Relaxed point defects in TaW3 (Cmcm)

Each is one defect in a periodic cell, named by the atoms that it adds and removes. Nearby atoms may have rearranged, and its site needn't be the most stable one. Unless it was free, the lattice is the bulk crystal's, which may come from another functional.

Cu in place of one Ta atom (CuTa11W36), relaxed in r2SCAN:
48
Lattice="0 0 9.5773 -9.0381 0 3.1924 0 -9.0591 3.1924" pbc="T T T"
W -0.003 -5.643 2.402
W -2.232 -3.393 2.396
W -4.518 -1.105 2.396
Cu -0.001 -7.868 3.99
W -2.208 -5.694 3.992
Ta -4.515 -3.376 3.991
W -0.001 -3.432 3.99
W -6.758 -1.125 3.991
W -2.272 -1.132 3.985
W -6.769 -7.932 5.606
W -2.268 -7.927 5.566
Ta -4.52 -5.7 5.587
W -6.805 -3.395 5.587
W -2.237 -3.399 5.587
Ta 0 -1.157 5.589
Ta -9.035 -1.123 5.558
W -4.518 -1.106 5.588
W -4.529 -7.959 7.184
Ta 0 -7.893 7.165
W -6.831 -5.695 7.182
W -2.24 -5.674 7.177
Ta -4.525 -3.378 7.183
W 0 -3.423 7.181
W -6.769 -1.133 7.175
W -2.272 -1.13 7.193
W -6.773 -7.928 8.758
W -2.279 -7.927 8.781
Ta -4.525 -5.695 8.779
W -9.036 -5.643 8.771
W 0 -5.639 8.778
W -6.802 -3.398 8.78
W -2.234 -3.394 8.778
W -4.521 -1.105 8.779
Ta -0.002 -1.122 8.809
W -4.519 -7.955 10.375
Ta 0 -7.893 10.393
W -6.804 -5.67 10.367
W -2.23 -5.665 10.381
Ta -4.517 -3.372 10.376
W -6.764 -1.127 10.384
W -2.278 -1.122 10.376
W -6.759 -7.926 11.97
W -2.268 -7.931 11.991
Ta -4.513 -5.694 11.972
W -6.804 -3.394 11.971
W -4.509 -7.955 13.566
W -6.802 -5.668 13.571
W -9.037 -3.405 13.568

Cu in place of one W atom (CuTa12W35), relaxed in r2SCAN:
48
Lattice="0 0 9.5773 -9.0381 0 3.1924 0 -9.0591 3.1924" pbc="T T T"
W -0.005 -5.623 2.39
W -2.235 -3.388 2.397
W -4.512 -1.107 2.397
W -2.227 -5.658 3.993
Ta -4.518 -3.377 3.998
W -6.747 -1.122 3.991
W -2.269 -1.137 3.992
W -6.739 -7.919 5.592
W -2.269 -7.919 5.584
Ta -4.537 -5.696 5.603
W 0 -5.62 5.598
W -6.799 -3.396 5.59
W -2.238 -3.393 5.589
Ta -9.022 -1.149 5.586
W -4.513 -1.109 5.592
W -4.513 -7.961 7.183
Ta -9.004 -7.866 7.182
Cu -6.831 -5.651 7.184
W -2.25 -5.665 7.186
W -9.011 -3.443 7.184
Ta -4.523 -3.372 7.189
W -6.753 -1.142 7.186
W -2.274 -1.134 7.185
W -6.74 -7.92 8.779
W -2.271 -7.921 8.781
Ta -4.535 -5.695 8.764
W -6.797 -3.394 8.778
W -2.234 -3.394 8.782
Ta -9.028 -1.157 8.779
W -4.512 -1.103 8.782
W -4.516 -7.95 10.373
Ta -9.027 -7.894 10.375
W -6.8 -5.659 10.363
W -2.233 -5.661 10.379
W -9.036 -3.424 10.374
Ta -4.52 -3.379 10.368
W -6.751 -1.132 10.378
W -2.269 -1.127 10.377
W -6.75 -7.925 11.974
W -2.271 -7.921 11.975
Ta -4.513 -5.687 11.972
W -9.034 -5.63 11.974
W -6.794 -3.39 11.972
Ta -9.026 -1.148 11.976
Ta -9.025 -7.892 13.578
W -4.511 -7.946 13.572
W -6.803 -5.663 13.585
W -9.029 -3.417 13.571
